Relaxed structures from a DFT study of these cases:
- the reaction Al(acnac)* + Hacnac(g) → Al(acnac)2* + H* (on O) (acnac = 4-iminopent-2-en-2-olate) at a top Al atom (originally bonded to 3 O) on bare amorphous Al2O3
- a top Al atom (originally bonded to 3 O) carrying 1 acnac (the surface has 1 H on its O atoms; acnac = 4-iminopent-2-en-2-olate) on bare amorphous Al2O3
- a top Al atom (originally bonded to 3 O) carrying 2 acnac (the surface has 2 H on its O atoms; acnac = 4-iminopent-2-en-2-olate) on bare amorphous Al2O3

They can include metastable forms and reference structures, such as a clean host or a free molecule. Learned potentials proposed many of the starting structures, and made any amorphous part.

A slab (Al36C10H24N2O59), relaxed in r2SCAN+rVV10 with the first 52 atoms held:
131
Lattice="10.3634 0 0 -0.0736 10.699 0 0 0 30" pbc="T T F"
H 0.559 4.656 6
H 9.607 0.713 6.199
H 5.632 10.403 6.731
O 0.467 5.129 6.829
O 9.748 10.666 6.761
H 9.216 6.821 7.071
O 5.081 10.394 7.52
H 5.85 3.325 7.611
H 1.074 0.032 7.696
O 8.667 6.339 7.703
O 9.895 2.857 7.856
O 7.309 9.059 7.923
O 7.394 1.112 8.008
O 5.21 2.731 8.013
O 2.407 3.369 8.13
Al 9.449 4.684 8.081
Al 1.776 5.05 8.104
O 2.843 6.349 8.106
Al 8.641 10.293 8.097
O 1.708 0.529 8.281
Al 1.059 2.227 8.485
Al 5.694 1.061 8.626
O 7.882 4.029 8.639
O 9.609 8.793 8.656
Al 8.473 2.212 8.85
Al 5.698 9.097 8.78
Al 8.071 7.672 8.858
O 3.776 9.044 9.201
Al 3.864 3.176 9.336
O 0.419 4.942 9.326
O 9.387 0.712 9.424
Al 3.141 7.388 9.432
O 4.031 1.361 9.509
O 6.329 7.542 9.528
Al 2.936 10.63 9.5
O 5.972 10.427 9.972
Al 6.879 4.149 10.114
O 0.801 2.328 10.245
O 5.134 4.168 10.174
Al 10.305 8.272 10.16
O 1.593 7.613 10.329
O 9.011 7.104 10.36
O 7.605 2.534 10.503
O 2.728 4.054 10.619
Al 0.226 0.58 10.739
O 4.096 6.629 10.674
Al 0.954 4.024 10.781
O 1.936 10.629 10.955
O 7.274 5.504 11.122
Al 5.875 6.843 11.183
O 9.971 9.604 11.252
Al 4.009 4.947 11.604
Al 5.893 10.147 11.684
Al 8.94 6.025 11.754
Al 8.112 1.896 12.026
O 10.115 4.605 11.955
Al 1.875 7.177 12.059
O 9.785 1.353 12.174
O 6.265 8.423 12.171
O 7.308 0.359 12.428
O 0.145 7.316 12.497
O 5.211 5.958 12.641
O 4.411 10.557 12.609
O 2.442 5.616 12.671
Al 2.501 10.377 12.672
O 4.526 3.489 12.75
O 2.638 8.509 12.939
Al 10.109 8.975 12.909
O 2.289 1.43 13.355
O 7.538 2.804 13.392
O 8.523 5.809 13.476
O 0.816 10.22 13.524
Al 0.439 1.273 13.651
Al 9.863 4.562 13.789
Al 6.9 8.429 13.834
O 8.574 9.031 13.791
Al 3.448 2.62 13.874
Al 5.931 3.226 13.857
Al 8.034 0.007 14.039
O 0.067 2.922 14.191
Al 4.895 0.051 14.379
Al 5.11 6.061 14.351
Al 2.315 5.336 14.451
O 4.962 1.813 14.581
O 6.426 10.007 14.648
Al 2.786 8.334 14.746
O 6.476 7.108 14.843
O 9.263 0.886 14.882
O 6.089 4.666 14.91
O 0.617 5.472 14.895
O 3.53 6.647 14.934
O 2.96 3.849 14.951
Al 7.656 5.668 15.014
O 3.627 9.784 15.135
H 0.809 7.28 15.267
O 8.772 4.283 15.445
O 1.243 8.107 15.527
Al 9.247 2.562 15.571
H 9.055 7.46 16.054
O 8.795 6.552 16.233
H 1.867 1.041 16.4
Al 10.022 5.133 16.56
H 7.679 1.057 16.702
N 7.881 2.041 16.846
O 0.256 3.242 16.751
H 4.854 2.143 17.193
C 1.488 1.322 17.39
C 1.267 2.795 17.447
H 1.412 6.755 17.446
H 5.824 0.697 17.485
H 0.549 0.782 17.539
N 1.183 5.766 17.52
C 6.899 2.58 17.551
C 5.675 1.734 17.791
H 4.135 5.664 17.879
H 2.219 0.99 18.125
C 2.107 3.628 18.144
C 6.825 3.872 18.119
O 9.047 4.705 18.099
C 2.12 5.048 18.084
C 7.814 4.804 18.412
H 5.851 4.103 18.531
C 3.338 5.735 18.626
H 7.69 6.903 18.63
H 2.926 3.159 18.671
H 5.376 1.761 18.84
H 3.149 6.79 18.824
C 7.443 6.017 19.219
H 3.692 5.252 19.537
H 6.392 6.044 19.5
H 8.064 6.047 20.118

A slab (Al36C10H24N2O59), relaxed in r2SCAN+rVV10 with the first 52 atoms held:
131
Lattice="10.3634 0 0 -0.0736 10.699 0 0 0 30" pbc="T T F"
H 0.559 4.656 6
H 9.607 0.713 6.199
H 5.632 10.403 6.731
O 0.467 5.129 6.829
O 9.748 10.666 6.761
H 9.216 6.821 7.071
O 5.081 10.394 7.52
H 5.85 3.325 7.611
H 1.074 0.032 7.696
O 8.667 6.339 7.703
O 9.895 2.857 7.856
O 7.309 9.059 7.923
O 7.394 1.112 8.008
O 5.21 2.731 8.013
O 2.407 3.369 8.13
Al 9.449 4.684 8.081
Al 1.776 5.05 8.104
O 2.843 6.349 8.106
Al 8.641 10.293 8.097
O 1.708 0.529 8.281
Al 1.059 2.227 8.485
Al 5.694 1.061 8.626
O 7.882 4.029 8.639
O 9.609 8.793 8.656
Al 8.473 2.212 8.85
Al 5.698 9.097 8.78
Al 8.071 7.672 8.858
O 3.776 9.044 9.201
Al 3.864 3.176 9.336
O 0.419 4.942 9.326
O 9.387 0.712 9.424
Al 3.141 7.388 9.432
O 4.031 1.361 9.509
O 6.329 7.542 9.528
Al 2.936 10.63 9.5
O 5.972 10.427 9.972
Al 6.879 4.149 10.114
O 0.801 2.328 10.245
O 5.134 4.168 10.174
Al 10.305 8.272 10.16
O 1.593 7.613 10.329
O 9.011 7.104 10.36
O 7.605 2.534 10.503
O 2.728 4.054 10.619
Al 0.226 0.58 10.739
O 4.096 6.629 10.674
Al 0.954 4.024 10.781
O 1.936 10.629 10.955
O 7.274 5.504 11.122
Al 5.875 6.843 11.183
O 9.971 9.604 11.252
Al 4.009 4.947 11.604
Al 5.877 10.103 11.684
Al 8.896 6.123 11.8
Al 8.114 1.811 11.995
O 10.113 4.667 12.036
Al 1.88 7.17 12.047
O 6.257 8.402 12.125
O 9.82 1.389 12.182
O 7.317 0.303 12.371
O 0.157 7.306 12.488
O 2.458 5.599 12.644
O 4.398 10.557 12.591
O 4.522 3.46 12.736
O 5.192 5.962 12.654
Al 2.518 10.381 12.686
O 2.621 8.495 12.941
Al 10.119 8.969 12.9
O 2.271 1.423 13.347
O 8.071 6.608 13.285
O 7.507 2.63 13.478
O 0.831 10.176 13.588
Al 0.424 1.217 13.718
Al 7.132 8.144 13.675
Al 10.275 4.515 13.831
O 8.637 9.083 13.802
Al 3.448 2.584 13.881
Al 5.892 3.245 13.869
Al 7.867 10.631 14.029
O 0.177 2.866 14.335
Al 4.908 0.01 14.368
Al 2.488 5.391 14.419
Al 5.173 6.14 14.369
O 4.967 1.798 14.59
O 6.386 9.936 14.601
O 9.149 0.933 14.746
O 8.761 4.479 14.676
Al 2.795 8.349 14.734
O 0.817 5.601 14.846
Al 8.774 2.711 14.921
O 3.029 3.872 14.939
O 6.134 4.71 14.856
Al 7.707 5.837 14.873
O 3.582 6.719 14.91
O 6.414 7.205 14.998
O 3.528 9.854 15.084
O 1.261 8.013 15.605
H 0.786 8.829 15.794
O 8.887 6.687 16.021
H 6.874 1.953 16.191
N 7.688 2.502 16.47
Al 0.316 6.271 16.488
H 8.572 7.484 16.455
H 2.501 4.886 16.893
O 9.917 4.617 17.184
N 2.054 5.74 17.226
H 4.889 6.805 17.696
C 7.685 2.602 17.788
H 4.472 5.091 17.792
H 5.638 1.975 17.94
O 0.085 7.438 17.924
C 2.821 6.458 18.004
C 4.256 6.075 18.21
C 9.603 4.211 18.349
H 6.808 0.786 18.5
C 6.576 1.855 18.487
C 8.596 3.275 18.62
C 1.013 8.025 18.608
C 2.333 7.619 18.653
H 0.15 9.966 18.709
H 4.53 6.095 19.267
H 3.024 8.191 19.257
H 1.019 4.837 19.358
C 0.553 9.214 19.394
H 6.434 2.189 19.512
C 10.31 4.798 19.544
H 8.43 3.1 19.675
H 9.979 5.829 19.685
H 1.353 9.66 19.982
H 10.099 8.919 20.055
H 10.107 4.233 20.451

A slab (Al36C10H24N2O59), relaxed in r2SCAN+rVV10 with the first 52 atoms held:
131
Lattice="10.3634 0 0 -0.0736 10.699 0 0 0 30" pbc="T T F"
H 0.559 4.656 6
H 9.607 0.713 6.199
H 5.632 10.403 6.731
O 0.467 5.129 6.829
O 9.748 10.666 6.761
H 9.216 6.821 7.071
O 5.081 10.394 7.52
H 5.85 3.325 7.611
H 1.074 0.032 7.696
O 8.667 6.339 7.703
O 9.895 2.857 7.856
O 7.309 9.059 7.923
O 7.394 1.112 8.008
O 5.21 2.731 8.013
O 2.407 3.369 8.13
Al 9.449 4.684 8.081
Al 1.776 5.05 8.104
O 2.843 6.349 8.106
Al 8.641 10.293 8.097
O 1.708 0.529 8.281
Al 1.059 2.227 8.485
Al 5.694 1.061 8.626
O 7.882 4.029 8.639
O 9.609 8.793 8.656
Al 8.473 2.212 8.85
Al 5.698 9.097 8.78
Al 8.071 7.672 8.858
O 3.776 9.044 9.201
Al 3.864 3.176 9.336
O 0.419 4.942 9.326
O 9.387 0.712 9.424
Al 3.141 7.388 9.432
O 4.031 1.361 9.509
O 6.329 7.542 9.528
Al 2.936 10.63 9.5
O 5.972 10.427 9.972
Al 6.879 4.149 10.114
O 0.801 2.328 10.245
O 5.134 4.168 10.174
Al 10.305 8.272 10.16
O 1.593 7.613 10.329
O 9.011 7.104 10.36
O 7.605 2.534 10.503
O 2.728 4.054 10.619
Al 0.226 0.58 10.739
O 4.096 6.629 10.674
Al 0.954 4.024 10.781
O 1.936 10.629 10.955
O 7.274 5.504 11.122
Al 5.875 6.843 11.183
O 9.971 9.604 11.252
Al 4.009 4.947 11.604
Al 5.863 10.144 11.677
Al 8.948 6.036 11.752
Al 8.119 1.882 12.029
O 10.124 4.624 11.954
Al 1.885 7.174 12.053
O 9.781 1.355 12.161
O 6.239 8.42 12.156
O 7.276 0.371 12.408
O 0.153 7.304 12.481
O 5.209 5.955 12.645
O 4.391 10.567 12.601
O 4.574 3.457 12.726
O 2.457 5.614 12.669
Al 2.483 10.386 12.674
O 2.633 8.518 12.923
Al 10.126 8.958 12.916
O 2.261 1.453 13.347
O 7.589 2.715 13.548
O 8.526 5.839 13.47
O 0.805 10.233 13.518
Al 0.414 1.28 13.672
O 8.552 8.978 13.74
Al 3.453 2.613 13.843
Al 9.918 4.639 13.801
Al 6.877 8.387 13.811
Al 5.917 3.206 13.899
Al 7.936 10.629 13.987
O 10.329 2.937 14.149
Al 4.878 0.034 14.372
Al 5.103 6.046 14.36
Al 2.34 5.351 14.459
O 4.953 1.794 14.574
O 6.402 9.967 14.611
Al 2.759 8.342 14.733
O 9.2 0.856 14.797
O 3.027 3.871 14.91
O 6.111 4.663 14.892
O 0.659 5.494 14.905
O 3.53 6.67 14.934
O 6.458 7.102 14.855
Al 7.673 5.711 15.027
Al 8.805 2.586 15.133
O 3.593 9.795 15.12
H 0.803 7.252 15.272
O 8.779 4.334 15.423
O 1.175 8.136 15.422
H 9.072 7.478 16.119
O 8.803 6.564 16.242
H 7.41 1.114 16.485
H 2.173 1.336 16.543
N 7.614 2.105 16.579
Al 10.026 5.103 16.611
O 0.43 3.416 16.815
H 4.641 2.206 17.203
H 5.626 0.754 17.4
C 6.706 2.637 17.39
C 1.757 1.61 17.52
C 1.437 3.071 17.531
H 1.163 6.979 17.54
H 0.841 1.029 17.647
N 1.057 5.971 17.59
C 5.507 1.789 17.726
C 6.681 3.916 17.987
H 3.973 6.295 18.036
O 8.941 4.637 18.059
C 2.217 3.971 18.243
C 2.068 5.372 18.185
H 2.479 1.334 18.286
C 7.708 4.791 18.336
H 5.719 4.162 18.422
H 7.727 6.88 18.67
H 5.294 1.807 18.795
H 3.061 3.582 18.795
C 3.166 6.213 18.771
H 2.818 7.219 19.007
C 7.372 5.985 19.187
H 6.309 6.079 19.399
H 3.581 5.754 19.668
H 7.925 5.917 20.126

A slab (Al36C10H24N2O59), relaxed in r2SCAN+rVV10 with the first 52 atoms held:
131
Lattice="10.3634 0 0 -0.0736 10.699 0 0 0 30" pbc="T T F"
H 0.559 4.656 6
H 9.607 0.713 6.199
H 5.632 10.403 6.731
O 0.467 5.129 6.829
O 9.748 10.666 6.761
H 9.216 6.821 7.071
O 5.081 10.394 7.52
H 5.85 3.325 7.611
H 1.074 0.032 7.696
O 8.667 6.339 7.703
O 9.895 2.857 7.856
O 7.309 9.059 7.923
O 7.394 1.112 8.008
O 5.21 2.731 8.013
O 2.407 3.369 8.13
Al 9.449 4.684 8.081
Al 1.776 5.05 8.104
O 2.843 6.349 8.106
Al 8.641 10.293 8.097
O 1.708 0.529 8.281
Al 1.059 2.227 8.485
Al 5.694 1.061 8.626
O 7.882 4.029 8.639
O 9.609 8.793 8.656
Al 8.473 2.212 8.85
Al 5.698 9.097 8.78
Al 8.071 7.672 8.858
O 3.776 9.044 9.201
Al 3.864 3.176 9.336
O 0.419 4.942 9.326
O 9.387 0.712 9.424
Al 3.141 7.388 9.432
O 4.031 1.361 9.509
O 6.329 7.542 9.528
Al 2.936 10.63 9.5
O 5.972 10.427 9.972
Al 6.879 4.149 10.114
O 0.801 2.328 10.245
O 5.134 4.168 10.174
Al 10.305 8.272 10.16
O 1.593 7.613 10.329
O 9.011 7.104 10.36
O 7.605 2.534 10.503
O 2.728 4.054 10.619
Al 0.226 0.58 10.739
O 4.096 6.629 10.674
Al 0.954 4.024 10.781
O 1.936 10.629 10.955
O 7.274 5.504 11.122
Al 5.875 6.843 11.183
O 9.971 9.604 11.252
Al 4.009 4.947 11.604
Al 5.875 10.106 11.683
Al 8.897 6.124 11.798
Al 8.116 1.807 11.99
O 10.119 4.672 12.028
Al 1.882 7.154 12.056
O 6.252 8.406 12.121
O 9.82 1.388 12.183
O 7.317 0.301 12.375
O 0.155 7.307 12.488
O 5.204 5.956 12.648
O 4.395 10.553 12.591
O 4.533 3.448 12.709
O 2.475 5.594 12.678
Al 2.514 10.379 12.681
O 2.609 8.499 12.941
Al 10.119 8.969 12.901
O 2.272 1.419 13.336
O 8.068 6.628 13.275
O 7.511 2.635 13.469
O 0.827 10.18 13.593
Al 0.43 1.224 13.716
Al 7.123 8.157 13.67
Al 5.892 3.246 13.845
Al 10.309 4.53 13.82
O 8.642 9.085 13.825
Al 3.457 2.579 13.857
Al 7.865 10.639 14.037
O 0.187 2.875 14.328
Al 4.909 0.01 14.367
Al 5.183 6.14 14.359
Al 2.51 5.388 14.495
O 4.981 1.797 14.573
O 8.779 4.495 14.639
O 6.385 9.922 14.592
Al 2.792 8.357 14.729
O 9.144 0.948 14.752
O 6.148 4.704 14.843
O 0.826 5.647 14.817
Al 8.775 2.73 14.892
O 3.052 3.85 14.924
Al 7.717 5.837 14.854
O 3.606 6.748 14.894
O 6.427 7.202 14.996
O 3.531 9.857 15.091
O 1.252 8.058 15.633
H 0.822 8.9 15.821
O 8.9 6.704 16.016
H 8.666 7.633 16.098
H 6.8 2.336 16.364
N 7.768 2.616 16.515
Al 0.344 6.299 16.458
O 2.104 5.921 17.01
O 10.052 4.607 17.087
H 4.875 6.831 17.283
H 4.421 5.128 17.389
C 8.126 2.385 17.764
C 4.303 6.102 17.866
C 2.856 6.495 17.872
C 10.257 3.757 18.013
H 6.678 0.833 18.121
N 0.096 7.299 18.111
H 2.004 3.733 18.196
C 9.36 2.731 18.346
H 9.526 7.578 18.387
C 7.12 1.686 18.64
C 1.139 3.868 18.849
C 2.384 7.422 18.794
H 6.31 2.382 18.874
H 4.717 6.086 18.874
C 1.027 7.77 18.917
H 9.585 2.219 19.271
H 1.22 4.867 19.284
H 3.087 7.855 19.492
H 7.558 1.352 19.578
H 1.161 3.123 19.641
H 0.73 9.754 19.618
C 0.637 8.734 20.001
H 9.966 8.585 20.31
H 1.287 8.647 20.871
